Relaxed structures: CoSi on ZnSe(001)

The contact is strained to fit the semiconductor's face, in one or more orientations, and the learned potential PET-MAD chose the terminations. DFT then relaxed each cell, with the semiconductor's middle held.

A periodic cell with two interfaces (Co50Se45Si48Zn40), relaxed in r2SCAN:
183
Lattice="4.0073 8.0145 0 -8.0145 4.0073 0 -1.7527 3.8006 38.4853" pbc="T T T"
Se -4.007 2.004 0
Se 0 2.004 0
Se -4.007 6.011 0
Se 0 6.011 0
Se -4.007 10.018 0
Zn -2.004 2.004 1.417
Zn -6.011 6.011 1.417
Zn -2.004 6.011 1.417
Zn 2.004 6.011 1.417
Zn -2.004 10.018 1.417
Se -6.011 4.007 2.834
Se -2.004 4.007 2.834
Se -6.011 8.014 2.834
Se -2.004 8.014 2.834
Se 2.004 8.014 2.834
Zn -4.007 4.007 4.25
Zn 0 4.007 4.25
Zn -4.007 8.014 4.25
Zn 0 8.014 4.25
Zn -4.007 12.022 4.25
Se 0.026 2.012 5.662
Se -4.04 6.009 5.669
Se 0.005 5.999 5.684
Se -4.01 10.009 5.659
Se -0.008 10.023 5.668
Zn -1.986 2.027 7.035
Zn 2.025 5.937 7.097
Zn -6.019 6.043 7.13
Zn -2.031 5.984 7.055
Zn -2.018 10.021 7.075
Se 2.041 8.013 8.397
Se -6.048 4.005 8.51
Se -2.033 3.996 8.499
Se -2.063 7.993 8.453
Se -6.004 8.003 8.625
Zn 0.008 7.908 9.707
Zn -4.057 3.986 9.92
Zn -4.062 12.056 9.914
Zn -0.09 4.124 9.978
Zn -3.944 7.911 10.055
Se -0.116 9.847 11.163
Se 0.291 6.155 11.341
Se -0.125 2.082 11.375
Se -3.802 5.865 11.379
Se -3.915 10.05 11.355
Co 1.836 9.389 12.283
Si -0.966 6.857 13.247
Si -2.898 3.019 13.438
Co -2.694 5.26 13.429
Si -4.936 8.781 13.376
Co -0.595 9.209 13.384
Co -4.578 11.224 13.416
Si -6.856 4.779 13.508
Co -6.702 7.125 13.46
Si -4.634 6.295 14.004
Si -0.613 4.301 14.132
Si 1.454 8.202 14.132
Si -2.542 10.243 14.091
Co 1.171 5.799 14.232
Co -0.764 1.777 14.349
Co -4.861 3.835 14.337
Co -2.849 7.839 14.271
Co -0.397 7.647 15.45
Co -2.399 3.704 15.543
Si -2.219 6.042 15.543
Si -6.245 8.01 15.532
Co -4.398 9.641 15.489
Si -0.201 10.008 15.522
Co -6.39 5.66 15.559
Si -4.221 11.984 15.557
Si 1.528 6.636 16.327
Si -2.477 8.664 16.343
Si -0.484 2.663 16.376
Si -4.485 4.67 16.385
Co -0.254 5.113 16.415
Co -4.265 7.127 16.408
Co 1.733 9.095 16.405
Co -2.255 11.11 16.427
Co -0.665 9.25 17.648
Si -2.854 2.9 17.706
Si -6.861 4.899 17.726
Co -2.675 5.271 17.67
Si -0.846 6.915 17.696
Co -6.681 7.266 17.669
Si -4.857 8.911 17.705
Co -4.679 11.245 17.658
Si -0.588 4.283 18.524
Si -4.597 6.287 18.518
Si 1.416 8.274 18.509
Si -2.587 10.275 18.519
Co -2.811 7.833 18.561
Co -6.828 9.835 18.567
Co -0.812 11.832 18.573
Co -4.827 13.841 18.568
Co -2.39 3.666 19.812
Co -6.408 5.675 19.82
Co -0.39 7.671 19.816
Co -4.404 9.678 19.816
Si -2.212 6.024 19.871
Si -6.227 8.029 19.871
Si -0.211 10.021 19.859
Si -4.224 12.029 19.864
Si -4.485 4.648 20.665
Co -0.244 5.104 20.747
Si -8.496 6.654 20.681
Co -4.252 7.098 20.719
Si -2.475 8.656 20.666
Co 1.759 9.105 20.719
Si -6.491 10.668 20.681
Co -2.249 11.102 20.718
Co -2.687 5.245 21.971
Si -0.848 6.909 22.044
Co -6.7 7.271 21.98
Si -4.839 8.927 22.011
Co -0.672 9.259 21.964
Si 1.154 10.908 22.023
Co -4.69 11.277 21.972
Si -2.869 12.914 22.021
Si -4.573 6.279 22.836
Si -0.585 4.29 22.891
Co -2.805 7.825 22.856
Si 1.434 8.304 22.863
Co -6.822 9.889 22.925
Si -2.549 10.281 22.854
Co -0.812 11.847 22.853
Co -4.806 13.867 22.888
Co -2.436 3.662 24.096
Co -6.378 5.678 24.08
Co -0.41 7.7 24.117
Si -6.143 8.1 24.122
Co -4.345 9.695 24.064
Si -2.246 6.018 24.301
Si -0.153 10.004 24.278
Si -4.174 12.013 24.3
Co -4.188 7.138 24.932
Si -4.406 4.662 24.976
Co -0.268 5.191 24.994
Si -2.418 8.681 25.026
Co 1.891 9.133 24.978
Co -2.092 11.083 24.963
Si -8.462 6.718 25.054
Si -6.445 10.79 25.09
Co -6.6 7.432 26.091
Se -5.006 5.995 26.858
Se -1.948 9.925 27.06
Se -1.403 5.389 27.241
Se -5.91 9.552 27.152
Se -5.838 13.233 27.285
Zn -8.499 7.144 27.785
Zn 0.157 9.842 28.449
Zn -3.874 9.915 28.609
Zn -3.356 5.821 28.676
Zn -7.674 9.959 28.837
Se 0.246 11.804 29.95
Se -3.764 11.94 29.879
Se -7.722 7.808 30.038
Se -3.701 7.842 29.969
Se 0.233 7.963 30.087
Zn -1.852 11.797 31.329
Zn -1.744 3.768 31.399
Zn -5.699 7.75 31.424
Zn -5.648 11.819 31.372
Zn -1.758 7.834 31.482
Se -5.752 5.76 32.82
Se -1.761 5.788 32.82
Se -5.757 9.8 32.8
Se -1.754 9.848 32.841
Se -5.754 13.808 32.834
Zn -3.756 5.804 34.235
Zn -7.764 9.812 34.235
Zn -3.756 9.812 34.235
Zn 0.251 9.812 34.235
Zn -3.756 13.819 34.235
Se -7.764 7.808 35.652
Se -3.756 7.808 35.652
Se 0.251 7.808 35.652
Se -3.756 11.815 35.652
Se 0.251 11.815 35.652
Zn -1.753 3.801 37.069
Zn -5.76 7.808 37.069
Zn -1.753 7.808 37.069
Zn -5.76 11.815 37.069
Zn -1.753 11.815 37.069

A periodic cell with two interfaces (Co49Se45Si48Zn40), relaxed in r2SCAN:
182
Lattice="4.0073 8.0145 0 -8.0145 4.0073 0 3.5892 -0.0588 38.1781" pbc="T T T"
Se -4.007 2.004 0
Se 0 2.004 0
Se -4.007 6.011 0
Se 0 6.011 0
Se -4.007 10.018 0
Zn -2.004 2.004 1.417
Zn -6.011 6.011 1.417
Zn -2.004 6.011 1.417
Zn 2.004 6.011 1.417
Zn -2.004 10.018 1.417
Se -6.011 4.007 2.834
Se -2.004 4.007 2.834
Se 2.004 4.007 2.834
Se -2.004 8.014 2.834
Se 2.004 8.014 2.834
Zn -4.007 4.007 4.25
Zn 0 4.007 4.25
Zn -4.007 8.014 4.25
Zn 0 8.014 4.25
Zn 4.007 8.015 4.25
Se 0.034 2.007 5.641
Se -4.032 10.012 5.639
Se -4.024 6.023 5.668
Se 0.017 6.021 5.668
Se -0.018 10.015 5.669
Zn -1.974 2 7.012
Zn 2.013 5.897 7.123
Zn -6.019 6.118 7.137
Zn -2.002 6.177 7.066
Zn -2.058 9.936 7.077
Se -2.003 4.055 8.359
Se -6.084 3.986 8.453
Se 2.139 8.021 8.468
Se 2.128 4.009 8.619
Se -2.084 8.066 8.586
Zn -3.997 3.835 9.667
Zn 0.022 4.17 9.716
Zn 0.065 8.089 9.668
Zn 4.056 8.097 10.03
Se -0.269 6.18 11.123
Se -0.267 2.267 11.31
Se -3.982 9.793 11.264
Se 0.289 10.041 11.314
Se -4.498 5.486 11.375
Zn -2.535 6.854 11.766
Co -1.84 9.964 12.199
Co -1.938 2.537 13.107
Si -3.265 4.417 13.33
Si 2.661 6.342 13.309
Si 0.847 2.28 13.356
Co -5.6 4.584 13.405
Co 0.353 6.522 13.392
Co -3.659 8.617 13.362
Si -1.233 8.289 13.48
Si -0.778 4.586 14.009
Si 1.286 8.567 14.017
Si -4.732 6.68 14.136
Si -2.748 10.697 14.116
Co 1.701 4.357 14.232
Co 3.694 8.382 14.225
Co -0.303 10.395 14.247
Co -2.287 6.383 14.286
Co -0.19 2.789 15.375
Si -2.493 2.961 15.448
Si 1.529 0.958 15.495
Co -4.115 4.819 15.478
Si 3.518 5.002 15.489
Co 1.854 6.776 15.481
Si -0.472 6.956 15.533
Co -2.154 8.826 15.51
Si 0.854 4.706 16.298
Si -3.136 6.731 16.348
Si 2.863 8.726 16.288
Si -1.124 10.739 16.32
Co 2.414 2.937 16.372
Co -1.581 4.92 16.351
Co 4.431 6.954 16.378
Co 0.435 8.939 16.361
Si 0.604 2.345 17.647
Co -1.727 2.533 17.594
Co -5.737 4.535 17.62
Co 0.269 6.526 17.636
Co -3.747 8.542 17.629
Si -3.383 4.349 17.667
Si 2.62 6.345 17.666
Si -1.376 8.358 17.669
Co 1.689 4.373 18.516
Si -0.753 4.602 18.47
Co -2.307 6.377 18.521
Si -4.77 6.612 18.476
Co 3.701 8.399 18.516
Si 1.26 8.624 18.466
Co -0.295 10.398 18.522
Si -2.758 10.632 18.474
Si 1.5 0.982 19.831
Co -0.155 2.796 19.781
Si -2.496 2.98 19.829
Co -4.158 4.803 19.778
Si 3.507 4.987 19.814
Co 1.858 6.813 19.769
Si -0.496 6.988 19.815
Co -2.144 8.829 19.762
Si 0.873 4.713 20.623
Si -3.137 6.729 20.606
Si 2.871 8.742 20.639
Si -1.131 10.751 20.63
Co 2.422 2.939 20.686
Co -1.57 4.944 20.682
Co 4.428 6.974 20.672
Co 0.438 8.971 20.666
Co 4.282 4.513 21.906
Co 0.264 6.511 21.91
Si -1.37 8.354 21.94
Co 2.278 0.538 21.962
Si 0.615 2.355 22.036
Co -1.715 2.553 21.956
Si -3.386 4.364 22.009
Si 2.626 6.337 21.967
Si 3.26 2.597 22.787
Co 1.703 4.374 22.816
Si -0.75 4.618 22.821
Co -2.328 6.385 22.766
Si 5.215 6.633 22.777
Si 1.246 8.642 22.779
Co -0.346 10.447 22.834
Co 3.654 8.412 22.861
Co 1.82 6.748 24.029
Co -2.146 8.82 23.987
Si 1.465 0.966 24.219
Co -0.159 2.844 24.221
Si -2.51 3.027 24.192
Co -4.181 4.797 24.189
Si -0.486 7.062 24.18
Si 3.521 4.985 24.266
Si -3.152 6.907 24.808
Co 0.403 9.051 24.823
Co 2.49 3 24.902
Si 0.857 4.797 24.908
Co -1.56 5.159 24.913
Co 4.37 7.007 24.884
Si 2.711 8.658 25.014
Si -1.298 10.776 24.958
Se -0.496 2.102 26.722
Se -4.463 5.708 26.658
Se -0.468 5.858 26.924
Se 3.726 5.963 26.905
Se -0.403 9.826 26.972
Zn 1.519 1.89 28.161
Zn 1.686 6.019 28.175
Zn -2.487 5.914 28.288
Zn 1.606 10.105 28.282
Zn 5.595 5.863 28.364
Se 1.603 3.938 29.572
Se 1.592 8.005 29.624
Se -2.436 7.882 29.733
Se 5.605 7.959 29.663
Se -2.444 3.984 29.761
Zn 3.541 3.936 31.096
Zn -4.465 3.952 31.144
Zn -0.358 3.955 31.075
Zn -0.382 7.939 31.089
Zn 3.581 7.961 31.072
Se -0.413 1.949 32.491
Se 3.58 1.952 32.526
Se -0.4 5.944 32.503
Se 3.583 5.955 32.488
Se -0.424 9.943 32.507
Zn 1.586 1.945 33.928
Zn -2.422 5.952 33.928
Zn 1.586 5.952 33.928
Zn 5.593 5.952 33.928
Zn 1.586 9.959 33.928
Se -2.422 3.949 35.344
Se 1.586 3.949 35.344
Se -2.422 7.956 35.344
Se 1.586 7.956 35.344
Se 5.593 7.956 35.344
Zn -4.425 3.948 36.761
Zn -0.418 3.949 36.761
Zn 3.589 3.949 36.761
Zn -0.418 7.956 36.761
Zn 3.589 7.956 36.761
